Relaxed structures from a DFT study of the fcc Cu(111) / Al-terminated θ-CuAl2(110) junction

They can include metastable forms and reference structures, such as a clean host or a free molecule. Learned potentials proposed many of the starting structures, and made any amorphous part.

The stack (Al10Cu26), relaxed in r2SCAN under constraints:
36
Lattice="4.966 0 0 -2.5205 4.2786 0 0 0 33" pbc="T T F"
Cu 0.041 1.396 6.5
Cu 2.524 1.396 6.5
Cu -1.22 3.535 6.5
Cu 1.263 3.535 6.5
Cu 1.278 0.689 8.594
Cu 3.761 0.689 8.594
Cu 0.017 2.828 8.594
Cu 2.5 2.828 8.594
Cu -1.224 2.119 10.685
Cu 1.255 2.119 10.679
Cu -2.487 4.261 10.679
Cu -0.003 4.259 10.678
Cu 0.007 1.416 12.797
Cu 2.48 1.413 12.767
Cu -1.256 3.565 12.767
Cu 1.227 3.556 12.762
Cu 2.495 2.832 14.821
Cu 3.722 0.716 14.853
Cu -0.024 2.849 14.853
Cu 1.231 0.716 14.965
Al 1.308 3.51 16.827
Cu 2.575 1.376 17.058
Cu -1.175 3.502 17.058
Al 0.091 1.368 17.85
Al 2.525 2.816 19.182
Al 0.085 4.21 19.18
Al 0.085 1.372 20.539
Cu 2.568 1.372 21.233
Cu -1.175 3.511 21.233
Al 1.307 3.512 21.936
Al 1.272 0.694 23.293
Al -1.103 2.051 23.293
Al 1.307 3.512 24.651
Cu 2.567 1.372 25.377
Cu -1.176 3.512 25.377
Al 0.084 1.372 26.103

The stack (Al10Cu26), relaxed in r2SCAN under constraints:
36
Lattice="4.966 0 0 -2.5205 4.2786 0 0 0 33" pbc="T T F"
Cu 0.041 1.396 6.5
Cu 2.524 1.396 6.5
Cu -1.22 3.535 6.5
Cu 1.263 3.535 6.5
Cu 1.278 0.689 8.594
Cu 3.761 0.689 8.594
Cu 0.017 2.828 8.594
Cu 2.5 2.828 8.594
Cu -1.221 2.116 10.68
Cu 1.26 2.118 10.686
Cu -2.487 4.259 10.674
Cu 0.003 4.256 10.68
Cu -1.257 3.556 12.745
Cu 0.006 1.408 12.79
Cu 2.502 1.408 12.772
Cu 1.234 3.558 12.79
Cu 1.265 0.69 14.846
Cu 2.492 2.837 14.847
Cu -0.033 2.856 14.826
Cu 3.76 0.688 14.979
Al 1.15 2.179 16.826
Cu 2.4 0.036 17.061
Cu 3.631 2.189 17.061
Al 4.884 0.044 17.861
Al 2.37 1.482 19.184
Al -0.068 2.875 19.185
Al 4.891 0.041 20.547
Cu 2.408 0.04 21.238
Cu 3.631 2.181 21.238
Al 1.149 2.179 21.941
Al 3.705 0.719 23.299
Al -1.407 3.64 23.299
Al 1.149 2.179 24.656
Cu 2.409 0.04 25.382
Cu 3.632 2.179 25.382
Al 4.892 0.04 26.108

The stack (Al10Cu26), relaxed in r2SCAN under constraints:
36
Lattice="4.966 0 0 -2.5205 4.2786 0 0 0 33" pbc="T T F"
Cu 0.041 1.396 6.5
Cu 2.524 1.396 6.5
Cu -1.22 3.535 6.5
Cu 1.263 3.535 6.5
Cu 1.278 0.689 8.594
Cu 3.761 0.689 8.594
Cu 0.017 2.828 8.594
Cu 2.5 2.828 8.594
Cu -1.226 2.12 10.675
Cu 1.256 2.121 10.68
Cu -2.488 4.26 10.68
Cu -0.002 4.258 10.682
Cu -0.002 1.421 12.765
Cu 2.482 1.412 12.77
Cu -1.254 3.563 12.77
Cu 1.219 3.561 12.802
Cu 3.703 2.141 14.829
Cu 1.257 2.125 14.86
Cu -2.49 4.257 14.86
Cu 0.001 4.257 14.973
Al -0.074 1.462 16.833
Cu 2.409 1.471 17.065
Cu -1.342 3.597 17.065
Al 1.142 3.605 17.86
Al 1.149 0.763 19.187
Al 3.676 2.157 19.189
Al 1.15 3.6 20.548
Cu 2.41 1.462 21.241
Cu -1.333 3.6 21.241
Al -0.072 1.461 21.944
Al 2.484 0 23.301
Al 2.338 2.921 23.301
Al -0.072 1.461 24.659
Cu 2.411 1.461 25.385
Cu -1.332 3.6 25.385
Al 1.151 3.6 26.111

The stack (Al10Cu26), relaxed in r2SCAN under constraints:
36
Lattice="4.966 0 0 -2.5205 4.2786 0 0 0 33" pbc="T T F"
Cu 0.041 1.396 6.5
Cu 2.524 1.396 6.5
Cu -1.22 3.535 6.5
Cu 1.263 3.535 6.5
Cu 1.278 0.689 8.594
Cu 3.761 0.689 8.594
Cu 0.017 2.828 8.594
Cu 2.5 2.828 8.594
Cu -1.229 2.131 10.668
Cu 1.26 2.127 10.67
Cu -2.483 4.261 10.691
Cu -0.002 4.262 10.692
Cu 0 1.454 12.729
Cu 2.492 1.445 12.755
Cu -1.257 3.566 12.824
Cu 1.234 3.557 12.794
Cu 3.76 0.74 14.768
Cu 1.22 0.791 14.775
Cu -0.023 2.909 14.995
Cu 2.496 2.881 15.031
Al 2.482 0.669 16.814
Cu -0.003 0.667 17.026
Cu 1.214 2.804 17.17
Al -1.265 2.808 17.881
Al 1.262 1.349 19.212
Al 1.182 4.272 19.21
Al -1.261 2.819 20.567
Cu -0.003 0.678 21.264
Cu 1.222 2.816 21.264
Al 2.482 0.679 21.967
Al -0.074 2.139 23.325
Al 2.518 3.496 23.325
Al 2.482 0.679 24.682
Cu -0.001 0.679 25.408
Cu 1.222 2.818 25.408
Al -1.261 2.818 26.134

The stack (Al10Cu25), relaxed in r2SCAN under constraints:
35
Lattice="4.966 0 0 -2.5205 4.2786 0 0 0 33" pbc="T T F"
Cu 0.041 1.396 6.5
Cu 2.524 1.396 6.5
Cu -1.22 3.535 6.5
Cu 1.263 3.535 6.5
Cu 1.278 0.689 8.594
Cu 3.761 0.689 8.594
Cu 0.017 2.828 8.594
Cu 2.5 2.828 8.594
Cu -1.243 2.114 10.658
Cu 1.257 2.124 10.704
Cu -2.504 4.252 10.653
Cu 0.001 4.265 10.71
Cu -0.033 1.388 12.686
Cu -1.292 3.531 12.685
Cu 2.464 1.421 12.891
Cu 1.211 3.552 12.896
Cu 1.021 0.543 14.746
Cu -0.235 2.678 14.741
Al 3.467 0.612 15.218
Cu 2.219 2.735 15.219
Cu 0.422 1.483 16.894
Cu -0.842 3.621 16.864
Al 1.663 3.589 17.63
Al 1.689 0.75 18.898
Al -0.842 2.169 18.893
Al 1.655 3.588 20.322
Cu 2.917 1.449 20.967
Cu -0.827 3.588 20.977
Al 0.434 1.45 21.664
Al 2.844 2.91 23.021
Al 0.469 4.268 23.021
Al 0.434 1.45 24.379
Cu 2.917 1.45 25.105
Cu -0.827 3.589 25.105
Al 1.656 3.589 25.831

One of the parted halves (Cu20), relaxed in r2SCAN with the first 8 atoms held:
20
Lattice="4.966 0 0 -2.5205 4.2786 0 0 0 33" pbc="T T F"
Cu 0.041 1.396 6.5
Cu 2.524 1.396 6.5
Cu -1.22 3.535 6.5
Cu 1.263 3.535 6.5
Cu 1.278 0.689 8.594
Cu 3.761 0.689 8.594
Cu 0.017 2.828 8.594
Cu 2.5 2.828 8.594
Cu -1.239 2.127 10.681
Cu 1.244 2.128 10.681
Cu -2.499 4.267 10.681
Cu -0.016 4.267 10.681
Cu -0.012 1.427 12.769
Cu 2.47 1.427 12.769
Cu -1.272 3.566 12.769
Cu 1.211 3.567 12.769
Cu 1.228 0.719 14.848
Cu 3.712 0.719 14.848
Cu -0.032 2.859 14.847
Cu 2.451 2.859 14.847

One of the parted halves (Al10Cu6), relaxed in r2SCAN with the first 7 atoms held:
16
Lattice="4.966 0 0 -2.5205 4.2786 0 0 0 33" pbc="T T F"
Al 1.307 3.512 21.936
Al 1.272 0.694 23.293
Al -1.103 2.051 23.293
Al 1.307 3.512 24.651
Cu 2.567 1.372 25.377
Cu -1.176 3.512 25.377
Al 0.084 1.372 26.103
Al 1.302 3.514 16.696
Cu 2.562 1.376 17.114
Cu -1.181 3.515 17.114
Al 0.079 1.376 17.741
Al 2.512 2.823 19.194
Al 0.097 4.203 19.193
Al 0.083 1.373 20.502
Cu 2.567 1.373 21.241
Cu -1.176 3.512 21.241
